Relaxed crystal structures

Ni2Mo3O8 (P63mc), relaxed in r2SCAN+U+rVV10:
{"group": "P6_3mc", "cell": {"a": 5.733, "c": 9.889}, "sites": [["Ni", "2b", "1/3", "2/3", 0], ["Ni", "2b", "1/3", "2/3", 0.4383], ["Mo", "6c", 0.1456, 0.8544, 0.7009], ["O", "2a", 0, 0, 0.0577], ["O", "2b", "1/3", "2/3", 0.8029], ["O", "6c", 0.1691, 0.8309, 0.3174], ["O", "6c", 0.4888, 0.5112, 0.5844]]}

Ni2MnO6 (P-31m), relaxed in r2SCAN+U+rVV10:
{"group": "P-31m", "cell": {"a": 4.846, "c": 4.4}, "sites": [["Mn", "1a", 0, 0, 0], ["Ni", "2c", "1/3", "2/3", 0], ["O", "6k", 0.338, 0, 0.2159]]}

NiO2 (P-3m1), relaxed in r2SCAN+U+rVV10:
{"group": "P-3m1", "cell": {"a": 2.77, "c": 4.35}, "sites": [["Ni", "1a", 0, 0, 0], ["O", "2d", "1/3", "2/3", 0.2171]]}

Ni3Si4O12 (P-1), relaxed in r2SCAN+U+rVV10:
{"group": "P-1", "cell": {"a": 5.179, "b": 5.187, "c": 9.271, "alpha": 85.13, "beta": 99.04, "gamma": 119.29}, "sites": [["Ni", "1a", 0, 0, 0], ["Ni", "2i", 0.3392, 0.6607, 0], ["Si", "2i", 0.7595, 0.0138, 0.2966], ["Si", "2i", 0.1008, 0.674, 0.297], ["O", "2i", 0.0572, 0.6684, 0.1173], ["O", "2i", 0.3758, 0.3473, 0.099], ["O", "2i", 0.7016, 0.0223, 0.117], ["O", "2i", 0.9878, 0.8873, 0.3467], ["O", "2i", 0.4488, 0.8019, 0.3594], ["O", "2i", 0.9048, 0.3441, 0.3578]]}

NaNi3O6 (Cm), relaxed in r2SCAN+U+rVV10:
{"group": "Cm", "cell": {"a": 4.882, "b": 8.269, "c": 5.803, "beta": 105.71}, "sites": [["Na", "2a", 0.16, 0, 0.5], ["Ni", "2a", -0.0045, 0, -0.0072], ["Ni", "4b", -0.0007, 0.3342, 0.0018], ["O", "2a", 0.4134, 0, 0.1825], ["O", "2a", 0.5769, 0, 0.8179], ["O", "4b", 0.8852, 0.1656, 0.1707], ["O", "4b", 0.1167, 0.1685, 0.8279]]}

NaNi3O6 (C2/m), relaxed in r2SCAN+U+rVV10:
{"group": "C2/m", "cell": {"a": 4.899, "b": 8.278, "c": 5.827, "beta": 107.84}, "sites": [["Na", "2a", 0, 0, 0], ["Ni", "2d", 0, 0.5, 0.5], ["Ni", "4h", 0, 0.1661, 0.5], ["O", "4i", 0.2059, 0, 0.6831], ["O", "8j", 0.2343, 0.3332, 0.672]]}

LiNi3O6 (C2/m), relaxed in r2SCAN+U+rVV10:
{"group": "C2/m", "cell": {"a": 4.902, "b": 8.264, "c": 5.081, "beta": 109.46}, "sites": [["Li", "2a", 0, 0, 0], ["Ni", "2d", 0, 0.5, 0.5], ["Ni", "4h", 0, 0.1667, 0.5], ["O", "4i", 0.2089, 0, 0.7132], ["O", "8j", 0.2418, 0.3346, 0.6992]]}

NiAl2O4 (R-3m), relaxed in r2SCAN+U+rVV10:
{"group": "R-3m", "cell": {"a": 2.989, "c": 28.916}, "sites": [["Ni", "3a", 0, 0, 0], ["Al", "6c", 0, 0, 0.4305], ["O", "6c", 0, 0, 0.372], ["O", "6c", 0, 0, 0.2161]]}

NaNi3O6 (Cmcm), relaxed in r2SCAN+U+rVV10:
{"group": "Cmcm", "cell": {"a": 8.275, "b": 4.897, "c": 11.156}, "sites": [["Na", "4c", 0, 0.6809, 0.25], ["Ni", "4a", 0, 0, 0], ["Ni", "8e", 0.3339, 0, 0], ["O", "8f", 0, 0.3609, 0.0911], ["O", "16h", 0.1667, 0.8284, 0.0856]]}

NaNi3O6 (Pmm2), relaxed in r2SCAN+U+rVV10:
{"group": "Pmm2", "cell": {"a": 8.293, "b": 11.033, "c": 4.885}, "sites": [["Na", "1a", 0, 0, 0], ["Na", "2e", 0.3183, 0, 0.6067], ["Na", "1b", 0, 0.5, 0.2833], ["Ni", "2g", 0, 0.2512, -0.0415], ["Ni", "2h", 0.5, 0.2527, 0.4582], ["Ni", "4i", 0.3348, 0.2479, -0.0406], ["Ni", "4i", 0.1658, 0.248, 0.4594], ["O", "2g", 0, 0.1554, 0.3147], ["O", "2h", 0.5, 0.1544, 0.8148], ["O", "4i", 0.166, 0.1601, 0.7902], ["O", "4i", 0.3331, 0.1618, 0.2928], ["O", "2g", 0, 0.3402, 0.5985], ["O", "2h", 0.5, 0.3386, 0.0959], ["O", "4i", 0.1679, 0.3348, 0.1321], ["O", "4i", 0.3306, 0.334, 0.6324]]}

NaNi3O6 (I41/amd), relaxed in r2SCAN+U+rVV10:
{"group": "I4_1/amd", "origin": 2, "cell": {"a": 5.692, "c": 25.153}, "sites": [["Na", "8e", 0, 0.25, 0.2095], ["Ni", "8c", 0, 0, 0], ["Ni", "16h", 0, 0.9935, 0.3362], ["O", "16h", 0, 0.964, 0.2626], ["O", "16h", 0, 0.0366, 0.0854], ["O", "16h", 0, 0.0381, 0.4096]]}
